Relaxed structures: Amm2 BaTiO3(100) on Pnma BaCu2S2(100)

5 cells of BaTiO3(100) on 2 of BaCu2S2(100), with [011] along [010]; the film is strained by +2.9% and −0.3% in the plane and −0.4% along its normal. The learned potential PET-MAD placed the film on the substrate, for up to three pairs of terminations. DFT then relaxed up to 6 Å on each side of the interface, with the rest of the substrate held and the rest of the film rigid, and the same atoms of each slab alone.

The interface (45 Ba, 40 Cu, 75 O, 40 S and 25 Ti atoms), relaxed in r2SCAN+rVV10:
225
Lattice="4.003 0 0 0 20.6406 0 0 0 56" pbc="T T F"
Ba 2.999 3.756 7.105
Ba 2.999 14.076 7.105
S 1 5.883 7.576
S 1 16.203 7.576
Cu 3 6.907 7.956
Cu 3 17.227 7.956
Cu 3.002 0.653 8.513
Cu 3.002 10.974 8.513
S 0.999 1.858 8.583
S 0.999 12.179 8.583
S 3.005 8.803 9.145
S 3.005 19.124 9.145
Cu 0.998 4.135 9.488
Cu 0.998 14.455 9.488
Cu 1.003 9.844 9.729
Cu 1.003 20.164 9.729
S 3.001 4.71 10.443
S 3.001 15.03 10.443
Ba 0.999 7.029 11.026
Ba 0.999 17.35 11.026
Ba 3.001 1.825 11.423
Ba 3.001 12.146 11.423
S 1.001 9.932 12.117
S 1.001 20.252 12.117
Cu 3.002 4.707 12.773
Cu 3.002 15.028 12.773
Cu 3.002 9.156 13.014
Cu 3.002 19.477 13.014
S 1.001 3.432 13.348
S 1.001 13.752 13.348
S 3.002 6.888 13.704
S 3.002 17.209 13.704
Cu 1.001 1.164 14.038
Cu 1.001 11.484 14.038
Cu 1.001 5.613 14.279
Cu 1.001 15.933 14.279
S 3.002 0.418 14.971
S 3.002 10.738 14.971
Ba 1.001 8.495 15.733
Ba 1.001 18.815 15.733
Ba 3.002 3.335 15.913
Ba 3.002 13.655 15.913
S 1.001 5.578 16.676
S 1.001 15.898 16.676
Cu 3.002 0.453 17.367
Cu 3.002 10.773 17.367
Cu 3.002 6.324 17.608
Cu 3.002 16.644 17.608
S 1.001 1.728 17.942
S 1.001 12.049 17.942
S 3.002 8.592 18.298
S 3.002 18.912 18.298
Cu 1.001 3.996 18.633
Cu 1.001 14.317 18.633
Cu 1.001 9.867 18.874
Cu 1.001 20.188 18.874
S 3.002 4.742 19.565
S 3.002 15.063 19.565
Ba 1.001 6.986 20.327
Ba 1.001 17.306 20.327
Ba 3.002 1.825 20.508
Ba 3.002 12.146 20.508
S 1.001 9.902 21.27
S 1.001 20.223 21.27
Cu 3.002 4.707 21.961
Cu 3.002 15.028 21.961
Cu 3.002 9.156 22.202
Cu 3.002 19.477 22.202
S 1.001 3.432 22.537
S 1.001 13.752 22.537
S 3.002 6.888 22.892
S 3.002 17.209 22.892
Cu 1.001 1.164 23.227
Cu 1.001 11.484 23.227
Cu 1.001 5.613 23.468
Cu 1.001 15.933 23.468
S 3.002 10.709 23.975
S 3.002 0.414 24.09
Ba 1.002 8.458 24.759
Ba 1 18.967 24.949
Ba 3.002 13.64 25.163
Ba 3.004 3.198 25.356
S 1.004 5.576 25.833
S 0.999 15.966 25.895
Cu 3.005 10.615 26.302
S 1.003 11.695 26.599
Cu 3.001 16.792 26.557
Cu 3.007 6.262 26.752
S 0.998 1.461 27.54
S 3.01 8.565 27.513
Cu 1.008 9.723 27.627
Cu 3 0.503 27.683
S 3.001 18.576 28.019
Cu 1 19.677 28.183
Cu 0.964 12.853 28.421
Cu 0.997 3.541 28.461
S 2.998 4.651 28.733
S 2.969 13.711 28.826
Ba 0.996 16.059 29.213
Ba 1.014 7.012 29.307
O 2.971 16.095 30.996
O 2.997 7.506 31.06
O 0.968 9.39 31.094
Ti 3.088 4.864 31.238
Ti 3.131 13.224 31.166
O 0.959 17.904 31.209
O 0.946 1.169 31.279
O 0.968 5.193 31.271
Ti 3.138 9.339 31.323
O 3.035 11.435 31.251
O 0.949 13.568 31.264
O 2.977 19.871 31.277
Ti 3.159 1.05 31.377
O 3.011 3.118 31.388
Ti 3.114 17.881 31.384
Ba 1.061 7.208 33.129
Ba 1.062 15.555 33.072
O 3.026 1.135 33.247
Ba 1.061 3.123 33.237
O 3.002 5.264 33.204
O 3.036 9.376 33.155
Ba 1.075 11.419 33.159
O 2.989 13.574 33.171
O 3.018 17.768 33.226
Ba 1.071 19.747 33.232
O 3.037 11.551 35.137
Ti 3.115 13.396 35.123
O 0.983 13.555 35.144
O 3.033 15.698 35.138
Ti 3.106 1.004 35.239
O 1.007 1.156 35.208
O 3.039 3.287 35.193
Ti 3.108 5.124 35.168
O 0.993 5.285 35.174
O 3.036 7.427 35.161
Ti 3.111 9.25 35.205
O 1.001 9.407 35.153
Ti 3.12 17.515 35.212
O 0.994 17.673 35.179
O 3.04 19.819 35.218
Ba 1.07 3.131 37.132
Ba 1.07 7.259 37.132
Ba 1.07 11.387 37.132
Ba 1.07 15.515 37.132
Ba 1.07 19.643 37.132
O 3.018 1.175 37.153
O 3.018 5.304 37.153
O 3.018 9.432 37.153
O 3.018 13.56 37.153
O 3.018 17.688 37.153
Ti 3.127 0.998 39.093
O 0.985 1.163 39.125
O 3.038 3.307 39.121
Ti 3.127 5.126 39.093
O 0.985 5.292 39.125
O 3.038 7.435 39.121
Ti 3.127 9.254 39.093
O 0.985 9.42 39.125
O 3.038 11.564 39.121
Ti 3.127 13.383 39.093
O 0.985 13.548 39.125
O 3.038 15.692 39.121
Ti 3.127 17.511 39.093
O 0.985 17.676 39.125
O 3.038 19.82 39.121
O 3.018 1.175 41.109
Ba 1.07 3.131 41.088
O 3.018 5.304 41.109
Ba 1.07 7.259 41.088
O 3.018 9.432 41.109
Ba 1.07 11.387 41.088
O 3.018 13.56 41.109
Ba 1.07 15.515 41.088
O 3.018 17.688 41.109
Ba 1.07 19.643 41.088
Ti 3.127 0.998 43.049
Ti 3.127 5.126 43.049
Ti 3.127 9.254 43.049
Ti 3.127 13.383 43.049
Ti 3.127 17.511 43.049
O 0.985 1.163 43.081
O 3.038 3.307 43.077
O 0.985 5.292 43.081
O 3.038 7.435 43.077
O 0.985 9.42 43.081
O 3.038 11.564 43.077
O 0.985 13.548 43.081
O 3.038 15.692 43.077
O 0.985 17.676 43.081
O 3.038 19.82 43.077
O 3.011 1.183 45.028
Ba 1.067 3.142 45.015
O 3.011 5.311 45.028
Ba 1.067 7.27 45.015
O 3.011 9.439 45.028
Ba 1.067 11.398 45.015
O 3.011 13.567 45.028
Ba 1.067 15.526 45.015
O 3.011 17.695 45.028
Ba 1.067 19.654 45.015
Ti 3.09 1.022 47.041
O 1.009 1.155 47.028
O 3.039 3.28 47.041
Ti 3.09 5.15 47.041
O 1.009 5.283 47.028
O 3.039 7.408 47.041
Ti 3.09 9.278 47.041
O 1.009 9.411 47.028
O 3.039 11.536 47.041
Ti 3.09 13.406 47.041
O 1.009 13.54 47.028
O 3.039 15.664 47.041
Ti 3.09 17.535 47.041
O 1.009 17.668 47.028
O 3.039 19.792 47.041
O 3.01 1.195 48.926
Ba 1.067 3.13 48.868
O 3.01 5.323 48.926
Ba 1.067 7.258 48.868
O 3.01 9.451 48.926
Ba 1.067 11.386 48.868
O 3.01 13.58 48.926
Ba 1.067 15.514 48.868
O 3.01 17.708 48.926
Ba 1.067 19.642 48.868

The strained slab of Amm2 BaTiO3(100) alone (25 Ba, 75 O and 25 Ti atoms), relaxed in r2SCAN+rVV10:
125
Lattice="4.003 0 0 0 20.6406 0 0 0 32" pbc="T T F"
O 0.95 1.201 7.16
O 3.009 3.358 7.192
O 0.947 5.329 7.156
O 3.009 7.486 7.191
O 0.948 9.457 7.159
O 3.009 11.612 7.192
O 0.947 13.584 7.155
O 3.009 15.743 7.19
O 0.949 17.713 7.156
O 3.009 19.87 7.192
Ti 3.123 1.003 7.285
Ti 3.125 5.133 7.285
Ti 3.125 9.26 7.286
Ti 3.126 13.385 7.285
Ti 3.124 17.517 7.285
Ba 1.066 3.145 9.05
Ba 1.066 7.274 9.049
Ba 1.066 15.531 9.047
O 3.015 1.172 9.146
O 3.016 5.301 9.144
O 3.016 9.427 9.145
Ba 1.066 11.401 9.053
O 3.016 13.556 9.143
O 3.016 17.684 9.143
Ba 1.066 19.659 9.051
Ti 3.129 0.989 11.138
O 0.992 1.153 11.116
O 3.039 3.299 11.117
Ti 3.129 5.117 11.137
O 0.992 5.282 11.117
O 3.039 7.427 11.118
Ti 3.128 9.244 11.139
O 0.992 9.409 11.117
O 3.039 11.556 11.117
Ti 3.129 13.374 11.137
O 0.992 13.539 11.116
O 3.039 15.682 11.117
Ti 3.129 17.5 11.138
O 0.992 17.665 11.117
O 3.039 19.811 11.118
O 3.021 1.17 13.092
Ba 1.073 3.126 13.071
O 3.021 5.298 13.092
Ba 1.073 7.254 13.071
O 3.021 9.426 13.092
Ba 1.073 11.382 13.071
O 3.021 13.554 13.092
Ba 1.073 15.51 13.071
O 3.021 17.683 13.092
Ba 1.073 19.638 13.071
Ti 3.13 0.993 15.032
Ti 3.13 5.121 15.032
Ti 3.13 9.249 15.032
Ti 3.13 13.377 15.032
Ti 3.13 17.505 15.032
O 0.987 1.158 15.063
O 3.041 3.302 15.06
O 0.987 5.286 15.063
O 3.041 7.43 15.06
O 0.987 9.414 15.063
O 3.041 11.558 15.06
O 0.987 13.543 15.063
O 3.041 15.686 15.06
O 0.987 17.671 15.063
O 3.041 19.814 15.06
O 3.021 1.17 17.048
Ba 1.073 3.126 17.027
O 3.021 5.298 17.048
Ba 1.073 7.254 17.027
O 3.021 9.426 17.048
Ba 1.073 11.382 17.027
O 3.021 13.554 17.048
Ba 1.073 15.51 17.027
O 3.021 17.683 17.048
Ba 1.073 19.638 17.027
Ti 3.13 0.993 18.988
O 0.987 1.158 19.019
O 3.041 3.302 19.016
Ti 3.13 5.121 18.988
O 0.987 5.286 19.019
O 3.041 7.43 19.016
Ti 3.13 9.249 18.988
O 0.987 9.414 19.019
O 3.041 11.558 19.016
Ti 3.13 13.377 18.988
O 0.987 13.543 19.019
O 3.041 15.686 19.016
Ti 3.13 17.505 18.988
O 0.987 17.671 19.019
O 3.041 19.814 19.016
O 3.014 1.177 20.967
Ba 1.07 3.137 20.953
O 3.014 5.305 20.967
Ba 1.07 7.265 20.953
O 3.014 9.434 20.967
Ba 1.07 11.393 20.953
O 3.014 13.562 20.967
Ba 1.07 15.521 20.953
O 3.014 17.69 20.967
Ba 1.07 19.649 20.953
Ti 3.092 1.017 22.98
O 1.012 1.15 22.966
O 3.042 3.274 22.98
Ti 3.092 5.145 22.98
O 1.012 5.278 22.966
O 3.042 7.402 22.98
Ti 3.092 9.273 22.98
O 1.012 9.406 22.966
O 3.042 11.53 22.98
Ti 3.092 13.401 22.98
O 1.012 13.534 22.966
O 3.042 15.659 22.98
Ti 3.092 17.529 22.98
O 1.012 17.662 22.966
O 3.042 19.787 22.98
Ba 1.07 3.125 24.806
Ba 1.07 7.253 24.806
Ba 1.07 11.381 24.806
Ba 1.07 15.509 24.806
Ba 1.07 19.637 24.806
O 3.013 1.19 24.865
O 3.013 5.318 24.865
O 3.013 9.446 24.865
O 3.013 13.574 24.865
O 3.013 17.703 24.865

The interface (45 Ba, 40 Cu, 75 O, 40 S and 25 Ti atoms), relaxed in r2SCAN+rVV10:
225
Lattice="4.003 0 0 0 20.6406 0 0 0 56" pbc="T T F"
S 2.999 4.749 7.032
S 2.999 15.069 7.032
Ba 0.996 6.804 7.729
Ba 0.996 17.125 7.729
Ba 3.003 1.929 8.053
Ba 3.003 12.249 8.053
S 0.999 9.922 8.59
S 0.999 20.242 8.59
Cu 2.989 4.747 9.347
Cu 2.989 15.067 9.347
Cu 3.001 9.119 9.494
Cu 3.001 19.439 9.494
S 1.002 3.42 10.029
S 1.002 13.74 10.029
S 3.002 6.902 10.303
S 3.002 17.222 10.303
Cu 1.001 1.106 10.639
Cu 1.001 11.426 10.639
Cu 0.989 5.642 10.909
Cu 0.989 15.963 10.909
S 3.002 0.397 11.57
S 3.002 10.718 11.57
Ba 1 8.5 12.313
Ba 1 18.82 12.313
Ba 3.002 3.335 12.509
Ba 3.002 13.655 12.509
S 1.001 5.578 13.271
S 1.001 15.898 13.271
Cu 3.002 0.453 13.963
Cu 3.002 10.773 13.963
Cu 3.002 6.324 14.204
Cu 3.002 16.644 14.204
S 1.001 1.728 14.538
S 1.001 12.049 14.538
S 3.002 8.592 14.894
S 3.002 18.912 14.894
Cu 1.001 3.996 15.228
Cu 1.001 14.317 15.228
Cu 1.001 9.867 15.469
Cu 1.001 20.188 15.469
S 3.002 4.742 16.161
S 3.002 15.063 16.161
Ba 1.001 6.986 16.923
Ba 1.001 17.306 16.923
Ba 3.002 1.825 17.103
Ba 3.002 12.146 17.103
S 1.001 9.902 17.866
S 1.001 20.223 17.866
Cu 3.002 4.707 18.557
Cu 3.002 15.028 18.557
Cu 3.002 9.156 18.798
Cu 3.002 19.477 18.798
S 1.001 3.432 19.132
S 1.001 13.752 19.132
S 3.002 6.888 19.488
S 3.002 17.209 19.488
Cu 1.001 1.164 19.823
Cu 1.001 11.484 19.823
Cu 1.001 5.613 20.064
Cu 1.001 15.933 20.064
S 3.002 0.418 20.755
S 3.002 10.738 20.755
Ba 1.001 8.495 21.517
Ba 1.001 18.815 21.517
Ba 3.002 3.335 21.698
Ba 3.002 13.655 21.698
S 1.001 5.578 22.46
S 1.001 15.898 22.46
Cu 3.002 0.453 23.151
Cu 3.002 10.773 23.151
Cu 3.002 6.324 23.392
Cu 3.002 16.644 23.392
S 1.001 1.728 23.727
S 1.001 12.049 23.727
S 3.002 8.592 24.082
S 3.002 18.912 24.082
Cu 1 9.819 24.322
Cu 1.011 3.98 24.444
Cu 0.989 14.243 24.432
Cu 1.003 20.153 24.541
S 2.989 14.983 25.231
S 3.012 4.738 25.315
Ba 0.969 17.203 26.043
Ba 1.065 7.004 26.171
Ba 3.029 1.819 26.309
Ba 3.008 12.097 26.478
S 0.993 20.184 27.12
Cu 3.013 15.042 27.647
Cu 2.602 4.657 27.756
Cu 2.99 19.442 27.866
S 1.061 10.113 28.081
S 1.002 14.018 28.196
S 1.079 3.053 28.308
Cu 3.067 9.022 28.251
S 2.9 17.244 28.443
S 3.212 6.735 28.456
Cu 0.872 0.09 29.233
Cu 0.574 5.001 29.261
Cu 0.922 12.048 29.299
Cu 0.898 16.852 29.343
O 0.777 0.316 31.049
Ba 2.826 2.411 31.091
Ba 2.842 14.546 31.125
O 0.72 4.59 31.243
O 0.772 12.515 31.185
Ba 2.815 10.357 31.29
O 0.792 16.761 31.267
Ba 2.832 18.774 31.323
Ba 2.736 6.515 31.404
O 0.772 8.555 31.408
Ti 0.871 0.227 33.128
O 2.752 0.348 33.062
O 0.77 2.416 33.057
Ti 0.833 4.305 33.132
Ti 0.859 12.463 33.141
O 2.764 12.634 33.117
O 0.801 14.726 33.107
Ti 0.853 16.554 33.142
O 0.798 19.011 33.113
O 2.728 4.389 33.161
Ti 0.792 8.389 33.235
O 0.793 10.639 33.227
O 2.778 16.749 33.175
O 0.766 6.516 33.283
O 2.769 8.527 33.283
O 0.775 0.315 35.087
Ba 2.82 2.301 35.131
O 0.752 4.383 35.147
O 0.771 12.683 35.137
O 0.774 16.796 35.134
Ba 2.826 18.764 35.129
Ba 2.808 6.386 35.205
O 0.758 8.586 35.221
Ba 2.814 10.514 35.199
Ba 2.824 14.616 35.153
Ti 0.875 0.12 37.104
O 2.735 0.285 37.135
O 0.786 2.429 37.132
Ti 0.875 4.248 37.104
O 2.735 4.413 37.135
O 0.786 6.557 37.132
Ti 0.875 8.376 37.104
O 2.735 8.541 37.135
O 0.786 10.685 37.132
Ti 0.875 12.504 37.104
O 2.735 12.669 37.135
O 0.786 14.813 37.132
Ti 0.875 16.632 37.104
O 2.735 16.797 37.135
O 0.786 18.941 37.132
O 0.765 0.297 39.12
Ba 2.82 2.253 39.099
O 0.765 4.425 39.12
Ba 2.82 6.381 39.099
O 0.765 8.553 39.12
Ba 2.82 10.509 39.099
O 0.765 12.681 39.12
Ba 2.82 14.637 39.099
O 0.765 16.81 39.12
Ba 2.82 18.765 39.099
Ti 0.875 0.12 41.06
O 2.735 0.285 41.091
O 0.786 2.429 41.088
Ti 0.875 4.248 41.06
O 2.735 4.413 41.091
O 0.786 6.557 41.088
Ti 0.875 8.376 41.06
O 2.735 8.541 41.091
O 0.786 10.685 41.088
Ti 0.875 12.504 41.06
O 2.735 12.669 41.091
O 0.786 14.813 41.088
Ti 0.875 16.632 41.06
O 2.735 16.797 41.091
O 0.786 18.941 41.088
O 0.765 0.297 43.076
Ba 2.82 2.253 43.055
O 0.765 4.425 43.076
Ba 2.82 6.381 43.055
O 0.765 8.553 43.076
Ba 2.82 10.509 43.055
O 0.765 12.681 43.076
Ba 2.82 14.637 43.055
O 0.765 16.81 43.076
Ba 2.82 18.765 43.055
Ti 0.872 0.116 45.003
O 2.739 0.289 45.033
O 0.782 2.43 45.028
Ti 0.872 4.244 45.003
O 2.739 4.418 45.033
O 0.782 6.558 45.028
Ti 0.872 8.372 45.003
O 2.739 8.546 45.033
O 0.782 10.686 45.028
Ti 0.872 12.5 45.003
O 2.739 12.674 45.033
O 0.782 14.814 45.028
Ti 0.872 16.628 45.003
O 2.739 16.802 45.033
O 0.782 18.942 45.028
O 0.762 0.301 47.003
O 0.762 4.429 47.003
O 0.762 8.557 47.003
O 0.762 12.685 47.003
O 0.762 16.813 47.003
Ba 2.815 2.27 47.091
Ba 2.815 6.398 47.091
Ba 2.815 10.526 47.091
Ba 2.815 14.654 47.091
Ba 2.815 18.782 47.091
Ti 0.866 0.132 48.862
Ti 0.866 4.26 48.862
Ti 0.866 8.389 48.862
Ti 0.866 12.517 48.862
Ti 0.866 16.645 48.862
O 2.695 0.333 49.002
O 0.754 2.489 48.961
O 2.695 4.461 49.002
O 0.754 6.617 48.961
O 2.695 8.589 49.002
O 0.754 10.745 48.961
O 2.695 12.718 49.002
O 0.754 14.873 48.961
O 2.695 16.846 49.002
O 0.754 19.002 48.961

The strained slab of Amm2 BaTiO3(100) alone (25 Ba, 75 O and 25 Ti atoms), relaxed in r2SCAN+rVV10:
125
Lattice="4.003 0 0 0 20.6406 0 0 0 32" pbc="T T F"
O 0.781 0.315 7.122
O 0.781 4.444 7.122
O 0.781 8.571 7.122
O 0.781 12.7 7.122
O 0.781 16.828 7.122
Ba 2.827 2.257 7.185
Ba 2.826 6.385 7.185
Ba 2.829 10.512 7.185
Ba 2.825 14.64 7.185
Ba 2.828 18.77 7.185
Ti 0.848 0.148 9.001
O 2.78 0.278 9.026
O 0.802 2.406 9.015
Ti 0.847 4.276 9.001
O 2.78 4.406 9.025
O 0.803 6.534 9.015
Ti 0.847 8.404 9.001
O 2.78 8.534 9.026
O 0.803 10.662 9.015
Ti 0.848 12.533 9.001
O 2.78 12.662 9.026
O 0.803 14.79 9.015
Ti 0.848 16.661 9.001
O 2.78 16.791 9.025
O 0.802 18.918 9.016
O 0.777 0.309 11.021
O 0.778 4.437 11.021
O 0.777 8.565 11.021
O 0.777 12.693 11.021
O 0.777 16.821 11.021
Ba 2.83 2.272 11.05
Ba 2.831 6.4 11.05
Ba 2.83 10.529 11.05
Ba 2.831 14.657 11.05
Ba 2.83 18.785 11.05
Ti 0.886 0.134 12.974
O 2.746 0.299 13.006
O 0.797 2.443 13.002
Ti 0.886 4.262 12.974
O 2.746 4.427 13.006
O 0.797 6.571 13.002
Ti 0.886 8.39 12.974
O 2.746 8.555 13.006
O 0.797 10.699 13.002
Ti 0.886 12.518 12.974
O 2.746 12.683 13.006
O 0.797 14.827 13.002
Ti 0.886 16.646 12.974
O 2.746 16.811 13.006
O 0.797 18.955 13.002
O 0.776 0.311 14.99
Ba 2.832 2.267 14.969
O 0.776 4.439 14.99
Ba 2.832 6.395 14.969
O 0.776 8.567 14.99
Ba 2.832 10.523 14.969
O 0.776 12.695 14.99
Ba 2.832 14.651 14.969
O 0.776 16.824 14.99
Ba 2.832 18.779 14.969
Ti 0.886 0.134 16.93
Ti 0.886 4.262 16.93
Ti 0.886 8.39 16.93
Ti 0.886 12.518 16.93
Ti 0.886 16.646 16.93
O 2.746 0.299 16.962
O 0.797 2.443 16.958
O 2.746 4.427 16.962
O 0.797 6.571 16.958
O 2.746 8.555 16.962
O 0.797 10.699 16.958
O 2.746 12.683 16.962
O 0.797 14.827 16.958
O 2.746 16.811 16.962
O 0.797 18.955 16.958
O 0.776 0.311 18.946
Ba 2.832 2.267 18.925
O 0.776 4.439 18.946
Ba 2.832 6.395 18.925
O 0.776 8.567 18.946
Ba 2.832 10.523 18.925
O 0.776 12.695 18.946
Ba 2.832 14.651 18.925
O 0.776 16.824 18.946
Ba 2.832 18.779 18.925
Ti 0.883 0.13 20.873
O 2.75 0.303 20.903
O 0.793 2.444 20.898
Ti 0.883 4.258 20.873
O 2.75 4.431 20.903
O 0.793 6.572 20.898
Ti 0.883 8.386 20.873
O 2.75 8.56 20.903
O 0.793 10.7 20.898
Ti 0.883 12.514 20.873
O 2.75 12.688 20.903
O 0.793 14.828 20.898
Ti 0.883 16.642 20.873
O 2.75 16.816 20.903
O 0.793 18.956 20.898
O 0.773 0.315 22.873
O 0.773 4.443 22.873
O 0.773 8.571 22.873
O 0.773 12.699 22.873
O 0.773 16.827 22.873
Ba 2.826 2.284 22.961
Ba 2.826 6.412 22.961
Ba 2.826 10.54 22.961
Ba 2.826 14.668 22.961
Ba 2.826 18.796 22.961
Ti 0.877 0.146 24.732
Ti 0.877 4.274 24.732
Ti 0.877 8.402 24.732
Ti 0.877 12.531 24.732
Ti 0.877 16.659 24.732
O 0.765 2.503 24.832
O 0.765 6.631 24.832
O 0.765 10.759 24.832
O 0.765 14.887 24.832
O 0.765 19.016 24.832
O 2.706 0.347 24.873
O 2.706 4.475 24.873
O 2.706 8.604 24.873
O 2.706 12.732 24.873
O 2.706 16.86 24.873

The interface (45 Ba, 40 Cu, 75 O, 40 S and 25 Ti atoms), relaxed in r2SCAN+rVV10:
225
Lattice="4.003 0 0 0 20.6406 0 0 0 56" pbc="T T F"
Cu 3 0.571 7.216
Cu 3 10.891 7.216
S 1 1.627 7.446
S 1 11.947 7.446
Cu 2.996 6.444 7.623
Cu 2.996 16.764 7.623
S 3.004 8.588 7.818
S 3.004 18.908 7.818
Cu 1.001 3.749 8.232
Cu 1.001 14.069 8.232
Cu 1.001 9.752 8.391
Cu 1.001 20.072 8.391
S 3.003 4.676 8.883
S 3.003 14.996 8.883
Ba 0.996 6.991 9.953
Ba 0.996 17.311 9.953
Ba 3.001 1.757 10.07
Ba 3.001 12.077 10.07
S 1 9.885 10.85
S 1 20.205 10.85
Cu 3.001 4.66 11.509
Cu 3.001 14.981 11.509
Cu 3.001 9.134 11.745
Cu 3.001 19.454 11.745
S 1.001 3.432 12.067
S 1.001 13.752 12.067
S 3.002 6.888 12.423
S 3.002 17.209 12.423
Cu 1.001 1.164 12.757
Cu 1.001 11.484 12.757
Cu 1.001 5.613 12.999
Cu 1.001 15.933 12.999
S 3.002 0.418 13.69
S 3.002 10.738 13.69
Ba 1.001 8.495 14.452
Ba 1.001 18.815 14.452
Ba 3.002 3.335 14.632
Ba 3.002 13.655 14.632
S 1.001 5.578 15.395
S 1.001 15.898 15.395
Cu 3.002 0.453 16.086
Cu 3.002 10.773 16.086
Cu 3.002 6.324 16.327
Cu 3.002 16.644 16.327
S 1.001 1.728 16.661
S 1.001 12.049 16.661
S 3.002 8.592 17.017
S 3.002 18.912 17.017
Cu 1.001 3.996 17.352
Cu 1.001 14.317 17.352
Cu 1.001 9.867 17.593
Cu 1.001 20.188 17.593
S 3.002 4.742 18.284
S 3.002 15.063 18.284
Ba 1.001 6.986 19.046
Ba 1.001 17.306 19.046
Ba 3.002 1.825 19.227
Ba 3.002 12.146 19.227
S 1.001 9.902 19.989
S 1.001 20.223 19.989
Cu 3.002 4.707 20.68
Cu 3.002 15.028 20.68
Cu 3.002 9.156 20.921
Cu 3.002 19.477 20.921
S 1.001 3.432 21.256
S 1.001 13.752 21.256
S 3.002 6.888 21.612
S 3.002 17.209 21.612
Cu 1.001 1.164 21.946
Cu 1.001 11.484 21.946
Cu 1.001 5.613 22.187
Cu 1.001 15.933 22.187
S 3.002 0.418 22.878
S 3.002 10.738 22.878
Ba 1.055 18.83 23.527
Ba 1.011 8.515 23.725
Ba 3.063 3.312 23.918
Ba 2.897 13.602 23.851
S 1.074 5.56 24.569
S 0.938 15.878 24.574
Cu 3.126 0.46 25.343
Cu 2.92 16.668 25.354
Cu 2.719 10.88 25.456
Cu 3.078 6.151 25.599
S 0.746 12.061 25.833
S 1.118 1.596 25.938
S 3.233 18.811 25.98
S 3.098 8.449 26.21
Cu 0.297 14.986 26.621
Cu 1.228 19.847 26.585
Cu 1.102 3.721 26.896
Cu 0.517 10.101 27.031
S 3.082 4.584 27.57
S 2.257 15.093 27.839
Ba 0.985 6.963 28.122
S 2.075 10.46 28.678
Ba 0.075 17.365 28.834
S 1.95 19.723 28.78
Ba 3.933 1.394 28.916
Ba 0.128 12.851 28.966
O 1.967 1.319 30.842
O 2.079 13.323 30.907
O 0.057 15.301 30.87
O 2.054 17.361 30.933
O 0.042 6.989 30.987
Ti 2.157 10.639 30.968
O 3.987 3.107 31.104
O 2.007 5.064 31.131
O 0.015 11.006 31.104
Ti 2.159 15.109 31.1
Ti 2.131 19.184 31.071
O 3.978 19.371 31.133
Ti 2.146 3.08 31.29
Ti 2.237 6.878 31.326
O 2.068 8.875 31.266
Ba 0.097 0.777 32.948
Ba 0.107 12.995 32.959
O 2.09 15.242 32.951
Ba 0.109 17.234 33.013
O 2.017 19.446 33.036
O 2.06 2.957 33.118
Ba 0.126 4.921 33.147
O 2.122 6.939 33.133
Ba 0.127 9 33.1
O 2.056 11.078 33.11
O 2.077 0.888 35.02
Ti 2.16 10.943 35.014
O 2.086 13.274 35.005
O 0.05 15.256 35
O 2.077 17.401 34.984
Ti 2.16 19.24 35.008
O 0.022 19.394 35.012
Ti 2.161 2.709 35.106
O 0.046 2.863 35.058
O 2.095 5.007 35.102
Ti 2.159 6.854 35.144
O 0.073 6.984 35.078
O 2.096 9.088 35.066
O 0.048 11.107 35.052
Ti 2.151 15.081 35.054
Ba 0.121 0.707 37.008
O 2.069 2.88 37.029
Ba 0.121 4.835 37.008
O 2.069 7.008 37.029
Ba 0.121 8.963 37.008
O 2.069 11.136 37.029
Ba 0.121 13.091 37.008
O 2.069 15.264 37.029
Ba 0.121 17.22 37.008
O 2.069 19.392 37.029
O 2.09 0.883 38.997
Ti 2.178 2.702 38.969
O 0.036 2.868 39.001
O 2.09 5.011 38.997
Ti 2.178 6.83 38.969
O 0.036 6.996 39.001
O 2.09 9.139 38.997
Ti 2.178 10.959 38.969
O 0.036 11.124 39.001
O 2.09 13.268 38.997
Ti 2.178 15.087 38.969
O 0.036 15.252 39.001
O 2.09 17.396 38.997
Ti 2.178 19.215 38.969
O 0.036 19.38 39.001
Ba 0.121 0.707 40.964
O 2.069 2.88 40.985
Ba 0.121 4.835 40.964
O 2.069 7.008 40.985
Ba 0.121 8.963 40.964
O 2.069 11.136 40.985
Ba 0.121 13.091 40.964
O 2.069 15.264 40.985
Ba 0.121 17.22 40.964
O 2.069 19.392 40.985
Ti 2.178 2.702 42.925
Ti 2.178 6.83 42.925
Ti 2.178 10.959 42.925
Ti 2.178 15.087 42.925
Ti 2.178 19.215 42.925
O 2.09 0.883 42.953
O 0.036 2.868 42.956
O 2.09 5.011 42.953
O 0.036 6.996 42.956
O 2.09 9.139 42.953
O 0.036 11.124 42.956
O 2.09 13.268 42.953
O 0.036 15.252 42.956
O 2.09 17.396 42.953
O 0.036 19.38 42.956
Ba 0.119 0.718 44.89
O 2.062 2.887 44.904
Ba 0.119 4.846 44.89
O 2.062 7.015 44.904
Ba 0.119 8.974 44.89
O 2.062 11.143 44.904
Ba 0.119 13.102 44.89
O 2.062 15.271 44.904
Ba 0.119 17.23 44.89
O 2.062 19.399 44.904
O 2.09 0.856 46.917
Ti 2.141 2.726 46.917
O 0.06 2.859 46.903
O 2.09 4.984 46.917
Ti 2.141 6.854 46.917
O 0.06 6.987 46.903
O 2.09 9.112 46.917
Ti 2.141 10.982 46.917
O 0.06 11.116 46.903
O 2.09 13.24 46.917
Ti 2.141 15.111 46.917
O 0.06 15.244 46.903
O 2.09 17.368 46.917
Ti 2.141 19.239 46.917
O 0.06 19.372 46.903
Ba 0.118 0.706 48.743
Ba 0.118 4.834 48.743
Ba 0.118 8.962 48.743
Ba 0.118 13.09 48.743
Ba 0.118 17.218 48.743
O 2.061 2.899 48.802
O 2.061 7.028 48.802
O 2.061 11.156 48.802
O 2.061 15.284 48.802
O 2.061 19.412 48.802
